Relaxed structures: R-3m NaHoS2(0001) on F-43m GaAs(111)B

4 cells of NaHoS2(0001) on 4 of GaAs(111)B, with [2-1-10] along [10-1]; the film is strained by +1.6% and +1.6% in the plane and −1.2% along its normal. The learned potential PET-MAD placed the film on the substrate, for up to three pairs of terminations. DFT then relaxed up to 6 Å on each side of the interface, with the rest of the substrate held and the rest of the film rigid, and the same atoms of each slab alone.

The interface (28 As, 28 Ga, 12 Ho, 12 Na and 24 S atoms), relaxed in r2SCAN+rVV10:
104
Lattice="7.9899 0 0 -3.9949 6.9194 0 0 0 56" pbc="T T F"
Ga 3.992 2.481 7.59
Ga -2.154 5.673 7.59
Ga 2.153 5.671 7.586
As -0.003 0.291 7.674
As -1.746 3.308 7.673
As 1.741 3.31 7.671
As 0 6.915 7.734
Ga 0.002 0.004 10.155
Ga -1.991 3.454 10.155
Ga 1.993 3.455 10.152
Ga 0.003 6.918 10.23
As 1.993 1.155 11.02
As 6.001 1.155 11.021
As 0.002 4.604 11.02
As 3.996 4.611 11.009
Ga 1.998 1.153 13.456
Ga 5.992 1.153 13.456
Ga 0 4.613 13.456
Ga 3.995 4.613 13.456
As 0 2.307 14.272
As 3.995 2.307 14.272
As -1.998 5.766 14.272
As 1.998 5.766 14.272
Ga 0 2.307 16.718
Ga 3.995 2.307 16.718
Ga -1.998 5.766 16.718
Ga 1.998 5.766 16.718
As 0 0 17.534
As 3.995 0 17.534
As -1.997 3.46 17.534
As 1.997 3.46 17.534
Ga 0 0 19.98
Ga 3.995 0 19.98
Ga -1.997 3.46 19.98
Ga 1.997 3.46 19.98
As 1.998 1.153 20.796
As 5.992 1.153 20.796
As 0 4.613 20.796
As 3.995 4.613 20.796
Ga 1.998 1.153 23.242
Ga 5.992 1.153 23.242
Ga 0 4.613 23.242
Ga 3.995 4.613 23.242
As 0.003 2.306 24.033
As 4 2.309 23.952
As -1.995 5.769 24.068
As 1.978 5.761 24.17
Ga 4.123 2.399 26.327
Ga -0.077 2.225 26.47
Ga -2.095 5.737 26.522
Ga 2.133 5.874 26.697
As 2.012 3.389 27.266
As 3.892 0.129 27.367
As -1.984 3.455 27.448
As 0.092 0.051 27.584
Ga 2.928 1.85 28.951
Na 6.14 1.114 29.437
Na -0.093 4.653 29.414
S 3.88 2.272 30.993
S -0.048 2.35 31.091
S -2.038 5.78 31.11
S 1.89 5.776 31.098
Ho -2.025 3.52 32.539
Ho 3.942 6.918 32.489
Ho 1.893 3.496 32.558
Ho -0.093 6.881 32.581
S 1.92 1.179 34.026
S 5.91 1.185 33.988
S 3.923 4.605 33.998
S -0.079 4.607 34.069
Na -0.077 2.319 35.788
Na 3.918 2.319 35.788
Na -2.074 5.778 35.788
Na 1.921 5.778 35.788
S 3.92 0.011 37.544
S 7.915 0.011 37.544
S 1.922 3.471 37.544
S 5.917 3.471 37.544
Ho 1.921 1.166 39.023
Ho 5.916 1.166 39.023
Ho -0.076 4.626 39.023
Ho 3.919 4.626 39.023
S -0.076 2.319 40.502
S 3.919 2.319 40.502
S -2.074 5.779 40.502
S 1.921 5.779 40.502
Na 3.918 0.012 42.258
Na 7.913 0.012 42.258
Na 1.921 3.472 42.258
Na 5.916 3.472 42.258
S 1.945 1.151 44.029
S 5.891 1.179 44.029
S -0.101 4.639 44.029
S 3.942 4.611 44.029
Ho -0.055 2.305 45.487
Ho 1.942 5.765 45.487
Ho 3.898 2.33 45.56
Ho -2.095 5.789 45.56
S 7.899 0.022 46.99
S 1.906 3.481 46.99
S 3.937 0.001 47.058
S 5.934 3.461 47.058
Na 5.946 1.148 48.391
Na -0.047 4.608 48.391

The strained slab of R-3m NaHoS2(0001) alone (12 Ho, 12 Na and 24 S atoms), relaxed in r2SCAN+rVV10:
48
Lattice="7.9899 0 0 -3.9949 6.9194 0 0 0 32" pbc="T T F"
Na 5.887 1.188 6.663
Na -0.105 4.648 6.663
S -0.09 2.333 7.996
S 1.907 5.793 7.996
S 3.931 2.318 8.059
S -2.061 5.778 8.059
Ho 3.899 0.03 9.543
Ho 7.941 0.003 9.477
Ho 1.948 3.462 9.477
Ho 5.896 3.489 9.543
S 1.901 1.183 10.987
S 5.942 1.157 10.992
S -0.051 4.617 10.992
S 3.899 4.643 10.987
Na -0.075 2.323 12.764
Na 3.92 2.323 12.764
Na -2.072 5.783 12.764
Na 1.923 5.783 12.764
S 3.922 0.016 14.52
S 7.916 0.016 14.52
S 1.924 3.476 14.52
S 5.919 3.476 14.52
Ho 1.923 1.171 15.999
Ho 5.918 1.171 15.999
Ho -0.074 4.631 15.999
Ho 3.921 4.631 15.999
S -0.074 2.324 17.478
S 3.92 2.324 17.478
S -2.072 5.784 17.478
S 1.923 5.784 17.478
Na 3.92 0.017 19.234
Na 7.915 0.017 19.234
Na 1.923 3.477 19.234
Na 5.918 3.477 19.234
S 1.947 1.156 21.005
S 5.893 1.184 21.005
S -0.099 4.643 21.005
S 3.944 4.615 21.005
Ho -0.053 2.31 22.463
Ho 3.9 2.335 22.536
Ho -2.093 5.794 22.536
Ho 1.944 5.77 22.463
S 3.939 0.006 24.034
S 7.901 0.026 23.966
S 1.908 3.486 23.966
S 5.936 3.465 24.034
Na 5.947 1.153 25.367
Na -0.045 4.613 25.367

The interface (28 As, 28 Ga, 12 Ho, 12 Na and 24 S atoms), relaxed in r2SCAN+rVV10:
104
Lattice="7.9899 0 0 -3.9949 6.9194 0 0 0 57.6" pbc="T T F"
As -2.003 5.761 7.045
Ga -2.003 3.704 8.603
Ga -3.782 6.794 8.611
Ga -0.223 6.79 8.614
As 5.984 1.148 9.132
Ga 1.994 3.463 9.487
As 1.994 1.129 9.751
As -0.03 4.619 9.752
As 4.017 4.624 9.755
Ga 5.992 1.155 11.849
Ga 1.997 1.166 12.173
Ga 0.011 4.606 12.173
Ga 3.985 4.607 12.176
As 0 2.307 12.907
As 3.995 2.307 12.907
As -1.998 5.766 12.907
As 1.998 5.766 12.907
Ga 0 2.307 15.354
Ga 3.995 2.307 15.354
Ga -1.998 5.766 15.354
Ga 1.998 5.766 15.354
As 0 0 16.169
As 3.995 0 16.169
As -1.997 3.46 16.169
As 1.997 3.46 16.169
Ga 0 0 18.615
Ga 3.995 0 18.615
Ga -1.997 3.46 18.615
Ga 1.997 3.46 18.615
As 1.998 1.153 19.431
As 5.992 1.153 19.431
As 0 4.613 19.431
As 3.995 4.613 19.431
Ga 1.998 1.153 21.877
Ga 5.992 1.153 21.877
Ga 0 4.613 21.877
Ga 3.995 4.613 21.877
As 0 2.307 22.693
As 3.995 2.307 22.693
As -1.998 5.766 22.693
As 1.998 5.766 22.693
Ga -0.004 2.276 25.14
Ga -2.014 5.79 25.149
Ga 2.008 5.794 25.148
Ga 3.989 2.299 25.152
As -1.977 3.475 25.938
As 1.967 3.48 25.937
As 7.988 -0.001 25.972
As -0.003 6.898 26.007
Ga 2.456 3.17 28.295
Ga 5.539 3.171 28.302
Ga -0.003 0.011 28.417
Ga 3.988 0.521 28.415
As 3.99 4.659 29.425
As 1.919 1.142 29.491
As 6.062 1.127 29.493
Na 5.973 3.349 31.731
Na 2.092 3.351 31.734
S 0.038 2.206 33.184
S 4.034 2.189 33.223
S -1.964 5.616 33.236
S 2.041 5.617 33.241
Ho 2.031 1 34.638
Ho 6.035 1 34.64
Ho 0.038 4.505 34.693
Ho 4.033 4.504 34.708
S 2.03 3.312 36.172
S 6.034 3.312 36.173
S 0.036 6.812 36.162
S 4.033 6.814 36.167
Na 0.036 2.181 37.913
Na 4.031 2.181 37.913
Na -1.961 5.641 37.913
Na 2.034 5.641 37.913
S 2.034 1.026 39.669
S 6.029 1.026 39.669
S 0.036 4.486 39.669
S 4.031 4.486 39.669
Ho 2.035 3.334 41.148
Ho 6.03 3.334 41.148
Ho 0.037 6.794 41.148
Ho 4.032 6.794 41.148
S 0.036 2.181 42.627
S 4.031 2.181 42.627
S -1.961 5.641 42.627
S 2.034 5.641 42.627
Na 2.034 1.028 44.383
Na 6.028 1.028 44.383
Na 0.036 4.487 44.383
Na 4.031 4.487 44.383
S 2.033 3.362 46.154
S 6.028 3.362 46.154
S 0.035 6.766 46.154
S 4.03 6.766 46.154
Ho 0.035 2.156 47.612
Ho 4.03 2.156 47.612
Ho -1.962 5.664 47.686
Ho 2.033 5.664 47.686
S 2.035 1.045 49.116
S 6.03 1.045 49.116
S 0.035 4.466 49.184
S 4.031 4.466 49.184
Na 2.034 3.3 50.517
Na 6.029 3.3 50.517
